Relaxed point defects in Lu3AlO6 (R-3)

Each is one defect in a periodic cell, named by the atoms that it adds and removes. Nearby atoms may have rearranged, and its site needn't be the most stable one. Unless it was free, the lattice is the bulk crystal's, which may come from another functional.

One interstitial Ag atom (AgAl6Lu18O36, net moment 1 μB), relaxed in r2SCAN with the lattice free:
61
Lattice="0 0 10.5342 -4.5757 -7.9253 10.5342 4.5757 -7.9253 -10.5341" pbc="T T T"
O 3.232 -9.745 -6.371
Lu 2.188 -5.538 -4.884
O 2.869 -7.702 -4.195
O 1.671 -5.513 -2.753
Lu 2.275 -7.579 -2.073
Lu 2.261 -10.895 -1.406
O 3.623 -9.147 -1.187
O 0.639 -6.851 -0.74
O 1.038 -3.948 -0.74
Al 0.001 -0.001 0
O 1.658 -10.808 0.661
O 3.043 -7.704 1.139
O 0.575 -1.44 1.139
Lu 0.871 -7.392 1.339
Lu 1.391 -3.477 1.339
Al 0.001 -10.568 1.69
Lu -0.882 -13.594 2.04
Lu 3.063 -9.82 2.04
O -0.925 -6.496 2.242
O 1.513 -5.481 2.242
O -0.585 -3.877 2.242
O 0.702 -12.089 2.707
O 0.967 -9.2 2.707
Al 0.001 -5.285 3.437
Ag 0.001 -0.001 3.482
O -0.902 -13.778 4.163
O 0.612 -6.72 4.636
O -1.548 -5.096 4.636
O 0.939 -4.038 4.636
Lu 0.801 -12.637 4.825
Lu 1.393 -8.841 4.825
Lu -1.312 -7.053 5.65
Lu -0.874 -3.263 5.65
O -0.979 -11.742 5.918
O 1.507 -10.829 5.918
O -0.526 -9.133 5.918
Al 0.001 -0.001 5.901
O 0.66 -1.592 6.339
Al 0.001 -10.568 7.046
O -1.032 -6.616 7.781
O -0.636 -3.724 7.781
O 0.583 -12.012 8.23
O -1.541 -10.35 8.23
O 0.961 -9.342 8.23
Lu -3.124 -6.107 8.461
Lu 0.851 -2.168 8.461
Al 0.001 -5.284 8.786
Lu -1.413 -12.362 9.128
Lu -0.846 -8.447 9.128
O -0.58 -14.416 9.347
O -3.041 -8.142 9.347
O -1.675 -5.054 9.794
O -1.036 -11.883 11.195
O -0.62 -9.013 11.195
O -3.616 -6.709 11.673
Lu -2.26 -4.985 11.873
Lu -2.178 -8.291 12.574
O -1.667 -10.415 13.241
O -2.327 -8.181 14.698
Lu -2.191 -10.226 15.36
O -3.527 -6.56 16.874

One interstitial H atom (Al18HLu54O108, charge +1), relaxed in r2SCAN:
181
Lattice="4.53 -7.8462 10.4285 -9.06 0 10.4285 -4.53 -7.8462 -10.4285" pbc="T T T"
H -5.559 -7.251 -6.675
O -5.26 -6.358 -6.377
O -5.521 -9.073 -6.232
O -2.878 -8.073 -6.185
Al -4.444 -7.948 -5.045
O -3.868 -9.442 -4.16
O -6.147 -7.61 -4.195
O -3.548 -6.51 -4.227
O -1.526 -10.239 -2.337
O -8.112 -9.249 -2.334
O -3.956 -4.048 -2.335
Lu -3.698 -9.969 -2.072
Lu -6.774 -7.522 -2.098
Lu -3.125 -6.071 -2.116
Lu -1.411 -12.232 -1.415
Lu -6.829 -10.799 -1.36
Lu -9.9 -8.364 -1.352
Lu -0.834 -8.354 -1.365
Lu -2.29 -2.948 -1.357
Lu -5.933 -4.39 -1.346
O -5.484 -9.06 -1.151
O -12.075 -8.068 -1.159
O -3.012 -8.061 -1.159
O -5.106 -6.42 -1.156
O -0.585 -14.254 -1.103
O -0.947 -1.214 -1.142
O -3.52 -11.763 -0.73
O -8.417 -6.778 -0.721
O -1.667 -5.024 -0.728
Al -4.533 -7.84 -0.001
O -1.017 -11.726 0.656
O -7.403 -10.676 0.72
O -9.716 -8.917 0.733
O -0.644 -8.9 0.719
O -5.538 -3.948 0.725
O -2.866 -2.826 0.727
O -3.959 -9.268 1.14
O -6.054 -7.629 1.149
O -3.584 -6.635 1.149
Lu -3.147 -11.286 1.344
Lu -8.226 -7.336 1.361
Lu -2.238 -4.907 1.359
Al -9.057 -10.465 1.738
Al 0.002 -10.43 1.72
Al -4.529 -2.622 1.745
Lu -0.839 -13.497 1.901
Lu -5.942 -9.618 2.116
Lu -11.35 -8.184 2.141
Lu -2.289 -8.169 2.115
Lu -5.365 -5.744 2.122
Lu -1.406 -1.792 2.112
O -2.995 -13.283 2.295
O -5.103 -11.648 2.323
O -10.008 -6.448 2.341
O -0.947 -6.438 2.326
O -7.538 -5.448 2.324
O -0.576 -3.803 2.343
O 0.615 -12.024 2.727
O -1.662 -10.256 2.732
O -8.411 -12.007 2.754
O -10.714 -10.255 2.761
O -8.048 -9.131 2.751
O 1.012 -9.132 2.75
O -3.877 -4.163 2.754
O -6.185 -2.405 2.754
O -3.506 -1.294 2.771
Al -4.525 -13.078 3.467
Al -9.05 -5.231 3.477
Al 0.002 -5.237 3.481
O -5.539 -9.181 4.196
O -2.867 -8.068 4.195
O -5.173 -6.309 4.2
O -3.94 -14.509 4.628
O -6.045 -12.87 4.627
O -3.584 -11.876 4.63
O -8.481 -6.656 4.632
O 0.576 -6.667 4.629
O -10.586 -5.017 4.623
O -1.517 -5.025 4.643
O -8.113 -4.023 4.633
O 0.948 -4.025 4.637
Lu -8.219 -12.573 4.833
Lu 0.855 -12.557 4.8
Lu -11.273 -10.161 4.835
Lu -2.24 -10.139 4.817
Lu -7.645 -8.689 4.832
Lu 1.407 -8.693 4.83
Lu -3.696 -4.73 4.835
Lu -6.769 -2.289 4.831
Lu -3.145 -0.854 4.851
Al -4.527 -7.852 5.213
Lu -5.944 -14.852 5.596
Lu -2.337 -13.389 5.647
Lu -5.368 -10.976 5.595
Lu -10.438 -7.006 5.591
Lu -1.402 -7.023 5.596
Lu -6.814 -5.561 5.598
Lu 2.243 -5.577 5.589
Lu -0.836 -3.155 5.609
Lu -9.885 -3.125 5.593
O -10.001 -11.686 5.81
O -0.94 -11.716 5.761
O -7.536 -10.679 5.793
O 1.514 -10.711 5.766
O -0.573 -9.064 5.785
O -9.626 -9.039 5.796
O -5.471 -3.826 5.796
O -2.997 -2.833 5.797
O -5.108 -1.191 5.804
O -3.879 -9.399 6.221
O -6.185 -7.638 6.228
O -3.512 -6.525 6.226
Al 0.001 -10.479 6.942
Al -9.047 -10.46 6.95
Al -4.535 -2.623 6.956
O -5.547 -14.411 7.68
O -2.887 -13.291 7.688
O -5.178 -11.538 7.678
O -10.085 -6.559 7.666
O -1.01 -6.579 7.677
O 1.654 -5.456 7.669
O -7.403 -5.442 7.675
O -9.712 -3.689 7.675
O -0.649 -3.703 7.673
O -8.48 -11.89 8.098
O -1.521 -10.263 8.087
O -8.111 -9.252 8.106
O 0.955 -9.261 8.087
O -3.955 -4.046 8.1
O -6.052 -2.405 8.108
Lu -7.656 -13.92 8.319
Lu -3.696 -9.954 8.305
Lu -6.765 -7.518 8.309
Lu 2.293 -7.526 8.315
Lu -3.124 -6.082 8.309
Lu -8.224 -2.113 8.308
Al -4.54 -13.077 8.701
Al -0.005 -5.251 8.689
Al -9.06 -5.23 8.689
Lu -6.822 -10.79 9.073
Lu -0.831 -8.373 9.069
Lu -5.934 -4.395 9.074
O -5.476 -9.06 9.276
O -3.002 -8.071 9.277
O -5.101 -6.424 9.275
O -6.186 -12.867 9.709
O -3.515 -11.748 9.708
O -8.418 -6.771 9.697
O 0.65 -6.788 9.706
O -1.659 -5.025 9.703
O -8.051 -3.903 9.708
Al -4.527 -7.849 10.428
Al -9.046 -0.023 10.433
O -7.397 -10.678 11.16
O -0.638 -8.926 11.157
O -5.543 -3.947 11.154
O -8.092 -14.487 11.573
O -3.953 -9.274 11.583
O -6.052 -7.631 11.578
O 3.019 -7.638 11.605
O -3.579 -6.638 11.581
O -8.481 -1.429 11.595
Lu -6.742 -12.751 11.783
Lu -3.121 -11.302 11.79
Lu -8.223 -7.325 11.781
Lu 0.834 -7.345 11.787
Lu -2.238 -4.905 11.786
Lu -7.65 -3.461 11.787
Lu -5.93 -9.616 12.547
Lu -2.29 -8.177 12.548
Lu -5.361 -5.746 12.547
O -5.101 -11.651 12.758
O -0.937 -6.445 12.752
O -7.536 -5.444 12.758
O -5.543 -9.181 14.63
O -2.869 -8.059 14.63
O -5.172 -6.31 14.629
Al -4.528 -7.851 15.644
O -3.881 -9.394 16.656
O -6.186 -7.645 16.661
O -3.518 -6.52 16.665

One interstitial H atom (Al18HLu54O108, charge -1), loosely relaxed in r2SCAN:
181
Lattice="4.53 -7.8462 10.4285 -9.06 0 10.4285 -4.53 -7.8462 -10.4285" pbc="T T T"
O -5.154 -6.314 -6.266
O -5.552 -9.176 -6.234
O -2.861 -8.056 -6.237
Al -4.534 -7.839 -5.241
O -3.888 -9.386 -4.22
O -6.188 -7.631 -4.216
O -3.518 -6.52 -4.201
O -1.532 -10.26 -2.292
O -8.113 -9.248 -2.328
O -3.958 -4.048 -2.328
Lu -3.698 -9.943 -2.128
Lu -6.767 -7.512 -2.137
Lu -3.129 -6.076 -2.121
Lu -6.813 -10.786 -1.356
Lu -9.89 -8.356 -1.35
Lu -5.939 -4.395 -1.365
Lu -2.295 -2.949 -1.357
Lu -1.452 -12.285 -1.254
Lu -0.841 -8.368 -1.339
O -0.549 -14.309 -1.188
O -5.484 -9.045 -1.159
O -3.01 -8.059 -1.151
O -0.949 -1.227 -1.155
O -12.057 -8.079 -1.149
O -5.106 -6.422 -1.148
O -3.606 -11.672 -0.764
O -8.402 -6.773 -0.719
O -1.659 -5.024 -0.721
Al -4.527 -7.86 0.003
H -2.34 -13.378 0.401
O -0.9 -11.614 0.718
O -7.387 -10.667 0.733
O -9.694 -8.916 0.73
O -0.63 -8.865 0.749
O -5.539 -3.93 0.717
O -2.867 -2.836 0.721
O -3.939 -9.304 1.145
O -6.038 -7.636 1.166
O -3.58 -6.641 1.155
Lu -3.097 -11.403 1.343
Lu -8.212 -7.337 1.362
Lu -2.236 -4.907 1.362
Al -9.049 -10.457 1.746
Al -4.515 -2.579 1.725
Al 0.029 -10.414 1.757
Lu -0.864 -13.54 2.021
Lu -5.905 -9.629 2.129
Lu -11.353 -8.165 2.111
Lu -2.296 -8.198 2.12
Lu -5.357 -5.732 2.11
Lu -1.416 -1.773 2.122
O -5.088 -11.656 2.343
O -9.999 -6.434 2.318
O -0.948 -6.443 2.338
O -7.53 -5.442 2.323
O -0.567 -3.81 2.318
O -2.973 -13.271 2.615
O 0.659 -11.993 2.746
O -3.882 -4.144 2.749
O -6.175 -2.389 2.75
O -3.513 -1.239 2.733
O -8.406 -12.002 2.761
O -10.71 -10.245 2.755
O -1.669 -10.245 2.776
O -8.038 -9.132 2.76
O 1.029 -9.108 2.766
Al -9.058 -5.231 3.476
Al -0.001 -5.227 3.48
Al -4.545 -13.066 3.55
O -5.554 -9.175 4.214
O -2.892 -8.059 4.203
O -5.186 -6.297 4.193
O -8.489 -6.66 4.628
O 0.57 -6.65 4.638
O -10.582 -5.019 4.627
O -1.531 -5.008 4.622
O -8.114 -4.021 4.631
O 0.942 -4.019 4.633
O -4.005 -14.508 4.715
O -6.077 -12.856 4.659
O -3.629 -11.841 4.732
Lu 0.824 -12.579 4.806
Lu -11.304 -10.13 4.835
Lu -2.259 -10.135 4.846
Lu -7.67 -8.695 4.844
Lu 1.4 -8.684 4.848
Lu -3.703 -4.709 4.829
Lu -6.776 -2.282 4.827
Lu -3.142 -0.83 4.817
Lu -8.239 -12.564 4.85
Al -4.541 -7.84 5.218
Lu -2.285 -13.411 5.548
Lu -5.955 -14.86 5.626
Lu -5.388 -10.955 5.634
Lu -10.471 -7.008 5.6
Lu -1.42 -7.003 5.579
Lu -6.825 -5.56 5.594
Lu 2.228 -5.554 5.615
Lu -9.902 -3.132 5.595
Lu -0.845 -3.115 5.582
O -10.023 -11.67 5.807
O -0.942 -11.676 5.782
O -7.564 -10.678 5.823
O 1.519 -10.683 5.792
O -9.649 -9.037 5.819
O -0.584 -9.035 5.8
O -5.487 -3.825 5.8
O -3.023 -2.82 5.785
O -5.12 -1.196 5.803
O -6.204 -7.631 6.23
O -3.538 -6.501 6.22
O -3.904 -9.363 6.252
Al -0.003 -10.472 6.942
Al -9.088 -10.479 6.988
Al -4.534 -2.612 6.951
O -1.05 -6.549 7.645
O -0.679 -3.684 7.647
O -5.546 -14.408 7.697
O -2.868 -13.287 7.663
O -5.187 -11.528 7.702
O -10.072 -6.568 7.682
O -7.4 -5.439 7.676
O 1.638 -5.446 7.684
O -9.707 -3.696 7.676
O -8.509 -11.895 8.141
O -1.535 -10.262 8.086
O -8.12 -9.25 8.12
O 0.944 -9.264 8.096
O -3.957 -4.035 8.102
O -6.05 -2.401 8.112
Lu -7.664 -13.911 8.328
Lu -3.703 -9.951 8.32
Lu -6.774 -7.518 8.315
Lu 2.278 -7.517 8.319
Lu -3.13 -6.067 8.302
Lu -8.225 -2.107 8.312
Al -4.527 -13.077 8.696
Al -9.06 -5.234 8.693
Al -0.025 -5.222 8.668
Lu -6.837 -10.789 9.09
Lu -0.848 -8.368 9.062
Lu -5.932 -4.389 9.074
O -5.481 -9.051 9.284
O -3.015 -8.058 9.274
O -5.108 -6.417 9.28
O 0.56 -6.806 9.631
O -6.185 -12.86 9.718
O -3.514 -11.749 9.713
O -8.408 -6.767 9.707
O -1.678 -5.016 9.701
O -8.044 -3.903 9.708
Al -4.522 -7.839 10.434
Al -9.054 -0.016 10.426
O -0.613 -8.886 11.145
O -7.344 -10.634 11.177
O -5.532 -3.943 11.154
O -8.103 -14.471 11.559
O -3.933 -9.26 11.586
O 3.047 -7.686 11.598
O -6.038 -7.619 11.589
O -3.568 -6.628 11.588
O -8.467 -1.435 11.579
Lu 0.909 -7.191 11.728
Lu -6.766 -12.732 11.798
Lu -3.115 -11.292 11.789
Lu -8.219 -7.317 11.793
Lu -2.225 -4.893 11.792
Lu -7.648 -3.451 11.79
Lu -2.243 -8.156 12.542
Lu -5.911 -9.604 12.558
Lu -5.355 -5.737 12.555
O -5.09 -11.642 12.763
O -0.916 -6.417 12.754
O -7.527 -5.439 12.764
O -5.543 -9.175 14.645
O -2.874 -8.053 14.625
O -5.184 -6.302 14.636
Al -4.535 -7.843 15.651
O -3.884 -9.391 16.66
O -6.199 -7.633 16.666
O -3.536 -6.515 16.672

One interstitial H atom (Al18HLu54O108, atomic moments summing to 0.7 μB), relaxed in r2SCAN:
181
Lattice="4.53 -7.8462 10.4285 -9.06 0 10.4285 -4.53 -7.8462 -10.4285" pbc="T T T"
O -5.546 -9.174 -6.231
O -2.869 -8.055 -6.233
O -5.172 -6.302 -6.241
Al -4.53 -7.841 -5.223
O -3.885 -9.384 -4.209
O -6.187 -7.63 -4.204
O -3.519 -6.513 -4.203
O -1.525 -10.244 -2.321
O -8.112 -9.248 -2.327
O -3.955 -4.039 -2.323
Lu -3.698 -9.939 -2.129
Lu -6.768 -7.513 -2.122
Lu -3.126 -6.07 -2.121
Lu -6.821 -10.787 -1.358
Lu -9.891 -8.355 -1.356
Lu -0.835 -8.354 -1.356
Lu -5.935 -4.39 -1.358
Lu -2.289 -2.946 -1.356
Lu -1.406 -12.237 -1.348
O -0.557 -14.278 -1.173
O -5.479 -9.052 -1.154
O -12.062 -8.065 -1.153
O -3.008 -8.059 -1.153
O -5.104 -6.418 -1.151
O -0.947 -1.212 -1.154
O -3.544 -11.714 -0.739
O -8.41 -6.771 -0.723
O -1.659 -5.019 -0.724
Al -4.529 -7.847 0.001
H -2.461 -13.564 0.17
O -0.99 -11.745 0.719
O -7.398 -10.673 0.725
O -9.702 -8.918 0.724
O -0.644 -8.905 0.729
O -5.542 -3.943 0.723
O -2.871 -2.828 0.725
O -3.951 -9.277 1.153
O -6.049 -7.632 1.156
O -3.582 -6.636 1.154
Lu -3.124 -11.312 1.352
Lu -8.222 -7.334 1.358
Lu -2.238 -4.903 1.358
Al -9.057 -10.46 1.739
Al 0.005 -10.448 1.742
Al -4.529 -2.613 1.738
Lu -0.839 -13.578 2.096
Lu -5.932 -9.622 2.122
Lu -11.349 -8.172 2.115
Lu -2.29 -8.175 2.122
Lu -5.363 -5.74 2.118
Lu -1.404 -1.782 2.121
O -5.101 -11.652 2.326
O -10.007 -6.438 2.32
O -0.946 -6.44 2.327
O -7.537 -5.445 2.324
O -0.571 -3.807 2.322
O -3.002 -13.286 2.393
O 0.645 -12.001 2.748
O -8.411 -12.004 2.753
O -10.716 -10.247 2.752
O -1.663 -10.248 2.755
O -8.046 -9.13 2.753
O 1.014 -9.126 2.755
O -3.883 -4.156 2.752
O -6.188 -2.4 2.752
O -3.518 -1.28 2.754
Al -4.537 -13.07 3.496
Al -9.061 -5.23 3.476
Al 0.001 -5.229 3.478
O -5.545 -9.175 4.202
O -2.874 -8.056 4.202
O -5.178 -6.301 4.2
O -3.965 -14.502 4.644
O -6.057 -12.859 4.636
O -8.487 -6.656 4.628
O 0.575 -6.653 4.632
O -10.583 -5.014 4.628
O -1.523 -5.012 4.628
O -8.114 -4.018 4.628
O 0.948 -4.018 4.63
O -3.593 -11.859 4.651
Lu -8.229 -12.564 4.836
Lu 0.833 -12.565 4.828
Lu -11.3 -10.129 4.832
Lu -2.242 -10.13 4.838
Lu -7.659 -8.686 4.835
Lu 1.405 -8.683 4.836
Lu -3.697 -4.716 4.834
Lu -6.772 -2.284 4.832
Lu -3.128 -0.837 4.837
Al -4.532 -7.843 5.215
Lu -5.94 -14.853 5.6
Lu -2.289 -13.405 5.589
Lu -5.372 -10.967 5.603
Lu -10.467 -7.004 5.595
Lu -1.407 -7.003 5.592
Lu -6.823 -5.558 5.594
Lu 2.237 -5.556 5.6
Lu -9.896 -3.125 5.595
Lu -0.837 -3.121 5.589
O -10.012 -11.67 5.803
O -0.946 -11.671 5.798
O -7.544 -10.675 5.802
O 1.522 -10.675 5.798
O -9.638 -9.034 5.801
O -0.576 -9.033 5.801
O -5.48 -3.824 5.799
O -3.011 -2.828 5.797
O -5.109 -1.19 5.8
O -3.888 -9.383 6.233
O -6.192 -7.633 6.228
O -3.52 -6.512 6.227
Al -9.064 -10.46 6.956
Al 0.001 -10.461 6.951
Al -4.532 -2.614 6.952
O -5.54 -14.406 7.678
O -2.87 -13.286 7.674
O -5.179 -11.532 7.681
O -10.073 -6.56 7.675
O -1.017 -6.56 7.674
O -7.401 -5.44 7.675
O 1.651 -5.443 7.685
O -9.706 -3.688 7.676
O -0.655 -3.683 7.666
O -8.486 -11.886 8.109
O -1.524 -10.248 8.102
O -8.115 -9.248 8.108
O 0.947 -9.25 8.106
O -3.956 -4.039 8.104
O -6.051 -2.399 8.107
Lu -7.649 -13.914 8.311
Lu -3.699 -9.951 8.312
Lu -6.77 -7.514 8.309
Lu 2.291 -7.517 8.308
Lu -3.128 -6.07 8.308
Lu -8.223 -2.104 8.31
Al -4.528 -13.075 8.692
Al -9.059 -5.23 8.69
Al -0.015 -5.218 8.677
Lu -6.823 -10.787 9.075
Lu -0.845 -8.365 9.068
Lu -5.934 -4.389 9.071
O -5.479 -9.054 9.276
O -3.01 -8.061 9.275
O -5.105 -6.419 9.276
O -6.187 -12.861 9.708
O -3.515 -11.745 9.706
O -8.412 -6.77 9.704
O 0.609 -6.78 9.698
O -1.664 -5.014 9.701
O -8.046 -3.9 9.705
Al -4.53 -7.844 10.429
Al -9.054 -0.005 10.425
O -7.391 -10.663 11.158
O -0.641 -8.913 11.154
O -5.539 -3.945 11.152
O -8.113 -14.478 11.575
O -3.952 -9.269 11.582
O 3.016 -7.651 11.591
O -6.049 -7.628 11.583
O -3.58 -6.633 11.581
O -8.481 -1.428 11.58
Lu -6.768 -12.742 11.787
Lu -3.124 -11.301 11.787
Lu -8.224 -7.329 11.787
Lu 0.836 -7.331 11.801
Lu -2.237 -4.899 11.786
Lu -7.65 -3.455 11.786
Lu -2.289 -8.172 12.548
Lu -5.363 -5.74 12.549
Lu -5.931 -9.616 12.551
O -5.103 -11.648 12.753
O -0.943 -6.437 12.757
O -7.535 -5.443 12.755
O -5.543 -9.174 14.632
O -2.874 -8.056 14.627
O -5.18 -6.301 14.632
Al -4.531 -7.844 15.645
O -3.884 -9.387 16.658
O -6.19 -7.632 16.662
O -3.52 -6.513 16.659

One O vacancy (Al8Lu24O47, charge -2, atomic moments summing to 1.1 μB), loosely relaxed in r2SCAN:
79
Lattice="0 0 -10.4285 -9.06 5.2308 -3.4762 9.06 5.2308 -3.4762" pbc="T T T"
O 0.567 9.057 -16.26
Lu -1.395 8.769 -15.24
O 5.154 6.317 -14.62
O 2.848 8.067 -14.628
Al 0.009 5.236 -13.895
O -5.212 4.178 -13.161
O 3.888 4.154 -13.183
O -0.965 8.979 -13.135
O 7.52 5.445 -12.906
O 0.586 3.811 -12.731
O -1.528 5.439 -12.736
O 0.957 6.418 -12.73
Lu -3.708 5.741 -12.533
Lu 5.401 5.745 -12.517
Lu 2.314 8.142 -12.525
Al 0.02 10.446 -12.258
Al -4.547 2.63 -12.161
Lu -1.403 3.446 -11.775
Lu 2.258 4.885 -11.775
Lu -0.836 7.296 -11.764
Lu -6.898 4.962 -11.74
O -5.482 6.642 -11.583
O 3.593 6.617 -11.554
O -3.008 7.638 -11.584
O 2.867 2.816 -11.152
O 5.513 3.902 -11.162
O -3.526 3.948 -11.145
O 0.663 8.886 -11.141
O -1.014 3.907 -9.709
O 1.66 5.035 -9.715
O -0.654 6.769 -9.676
O -7.297 4.927 -9.63
O 0.936 1.234 -9.402
O -3.942 6.423 -9.284
O 3.001 8.068 -9.265
O 5.056 6.45 -9.234
Lu -3.09 4.371 -9.058
Lu 5.986 4.439 -9.124
Lu 0.834 8.351 -9.08
Lu 2.24 2.943 -9.049
Al -0.014 5.22 -8.685
Lu -5.919 6.078 -8.325
Lu 3.12 6.061 -8.302
Lu -2.296 7.529 -8.303
O -0.947 9.257 -8.167
Lu -0.83 1.98 -8.131
O -3.036 2.419 -8.102
O -5.093 4.041 -8.081
O 3.966 4.047 -8.132
O 0.65 3.748 -7.691
O -1.67 5.466 -7.664
O 7.415 5.459 -7.701
O 1.01 6.573 -7.67
Al 4.536 2.638 -6.97
Al -4.529 2.624 -6.936
O -5.532 6.513 -6.232
O 3.506 6.522 -6.225
O -2.86 7.638 -6.221
O 3.03 2.843 -5.805
O -3.593 3.847 -5.782
O 5.471 3.838 -5.798
Lu 0.802 3.12 -5.625
Lu -2.221 5.564 -5.577
Lu 6.799 5.582 -5.626
Lu 1.394 7.028 -5.593
Al -4.528 7.836 -5.209
Lu -2.269 2.285 -4.898
Lu -5.37 4.72 -4.82
Lu 3.682 4.725 -4.824
O -7.543 5.016 -4.682
O -0.946 4.045 -4.563
O 1.522 5.041 -4.624
O -0.571 6.686 -4.618
O 1.02 1.35 -4.239
O -3.885 6.291 -4.192
O -2.884 2.421 -2.757
Lu 1.407 1.781 -2.146
O -0.574 1.421 -1.262
Al -0.01 0.026 -0.062

One O vacancy (Al8Lu24O47, charge -4), loosely relaxed in r2SCAN:
79
Lattice="0 0 -10.4285 -9.06 5.2308 -3.4762 9.06 5.2308 -3.4762" pbc="T T T"
Al -4.478 7.848 -15.619
Lu -1.318 8.888 -15.24
O 2.784 8.119 -14.661
O -3.863 6.301 -14.58
O 5.054 6.371 -14.565
Al 0.014 5.232 -13.893
O -5.215 4.193 -13.166
O 3.891 4.17 -13.16
O 7.463 5.446 -13.131
O -0.922 8.921 -13.063
O -1.538 5.437 -12.752
O 0.978 6.396 -12.782
O 0.579 3.854 -12.664
Lu -3.728 5.742 -12.498
Lu 5.416 5.749 -12.478
Lu 2.317 8.153 -12.506
Al -4.591 2.671 -12.139
Lu -1.413 3.456 -11.783
Lu 2.268 4.917 -11.754
Lu -7.027 5.007 -11.723
Lu -0.78 7.269 -11.708
O -5.512 6.637 -11.576
O 3.603 6.63 -11.528
O -3 7.616 -11.524
O 5.561 3.903 -11.178
O 2.936 2.871 -11.12
O -3.553 3.971 -11.108
O 0.852 8.488 -11.021
O -1.036 3.908 -9.727
O 1.671 5.024 -9.698
O 0.96 1.275 -9.596
O -7.297 4.941 -9.555
O -0.694 6.693 -9.608
O -3.964 6.417 -9.256
O 5.067 6.43 -9.258
O 3.06 8.04 -9.157
Lu 2.25 2.938 -9.052
Lu 6.034 4.418 -9.097
Lu -3.103 4.373 -9.026
Lu 0.868 8.264 -8.999
Al -0.035 5.18 -8.667
Lu -0.799 1.91 -8.25
Lu 3.157 6.031 -8.278
Lu -5.951 6.106 -8.264
Lu -2.301 7.519 -8.291
O -0.946 9.236 -8.27
O -3.019 2.426 -8.085
O 3.985 4.026 -8.128
O -5.091 4.048 -8.019
O 0.606 3.693 -7.721
O -1.686 5.423 -7.616
O 7.078 5.462 -7.55
O 1.025 6.469 -7.638
Al -4.513 2.623 -6.898
Al 4.534 2.635 -6.944
Al -0.123 0.196 -6.299
O -5.461 6.523 -6.177
O 3.502 6.515 -6.207
O -2.844 7.64 -6.223
O 0.587 9.022 -6.026
O 3.025 2.861 -5.841
O -3.562 3.835 -5.748
O 5.427 3.815 -5.705
Lu 0.828 3.11 -5.628
Lu 1.385 7.031 -5.592
Lu -2.221 5.588 -5.533
Lu 6.724 5.592 -5.516
Lu -2.284 2.222 -4.814
Lu -5.36 4.72 -4.811
Lu 3.657 4.726 -4.79
O -7.53 5.011 -4.782
O -0.937 4.022 -4.587
O 1.512 5.032 -4.634
O -0.559 6.701 -4.615
O 1.219 1.656 -4.12
O -2.929 2.468 -2.697
Lu 1.458 1.837 -2.077
O -0.574 1.439 -1.351
Al -0.004 0.015 -0.188

One O vacancy (Al8Lu24O47, charge -3, atomic moments summing to 0.5 μB), loosely relaxed in r2SCAN:
79
Lattice="0 0 -10.4285 -9.06 5.2308 -3.4762 9.06 5.2308 -3.4762" pbc="T T T"
Al -4.475 7.859 -15.617
Lu -1.313 8.842 -15.249
O 2.793 8.109 -14.659
O -3.863 6.313 -14.577
O 5.068 6.356 -14.591
Al 0.007 5.239 -13.881
O -5.214 4.192 -13.165
O 3.891 4.17 -13.168
O 7.476 5.452 -13.061
O -0.976 8.973 -13.072
O 0.97 6.411 -12.778
O 0.577 3.851 -12.669
O -1.536 5.447 -12.737
Lu -3.723 5.74 -12.496
Lu 5.391 5.754 -12.529
Lu 2.319 8.155 -12.503
Al -4.584 2.666 -12.143
Lu -1.412 3.457 -11.774
Lu 2.26 4.918 -11.758
Lu -6.993 4.973 -11.756
Lu -0.786 7.29 -11.709
O -5.517 6.633 -11.571
O 3.602 6.63 -11.543
O -3.011 7.616 -11.525
O 5.589 3.951 -11.178
O 2.944 2.876 -11.125
O -3.551 3.967 -11.104
O 0.834 8.535 -11.036
O -1.03 3.896 -9.712
O 1.669 5.019 -9.698
O 0.966 1.267 -9.56
O -7.299 4.961 -9.582
O -0.693 6.698 -9.621
O -3.961 6.412 -9.254
O 5.083 6.424 -9.274
O 3.057 8.041 -9.172
Lu 2.268 2.94 -9.064
Lu 5.98 4.395 -9.063
Lu -3.103 4.372 -9.022
Lu 0.864 8.276 -9.007
Al -0.028 5.179 -8.666
Lu -0.795 1.941 -8.258
Lu 3.149 6.042 -8.287
Lu -5.942 6.104 -8.258
Lu -2.299 7.517 -8.29
O -0.952 9.243 -8.249
O -3.003 2.397 -8.092
O 3.974 4.028 -8.114
O -5.084 4.042 -8.03
O 0.62 3.664 -7.713
O -1.677 5.422 -7.616
O 7.083 5.472 -7.584
O 1.024 6.466 -7.645
Al -4.511 2.616 -6.907
Al 4.524 2.62 -6.933
Al -0.07 0.16 -6.255
O -5.462 6.528 -6.178
O 3.503 6.514 -6.216
O -2.836 7.649 -6.214
O 0.591 9.008 -6.027
O 3.015 2.85 -5.832
O -3.566 3.835 -5.758
O 5.43 3.81 -5.716
Lu 0.816 3.124 -5.599
Lu 1.392 7.017 -5.597
Lu -2.226 5.587 -5.536
Lu 6.735 5.584 -5.545
Lu -2.303 2.251 -4.793
Lu -5.36 4.723 -4.815
Lu 3.657 4.719 -4.806
O -7.53 5.016 -4.769
O -0.949 4.033 -4.572
O 1.506 5.025 -4.629
O -0.561 6.705 -4.613
O 1.196 1.622 -4.136
O -2.925 2.473 -2.696
Lu 1.452 1.833 -2.088
O -0.578 1.436 -1.325
Al -0.004 0.015 -0.169
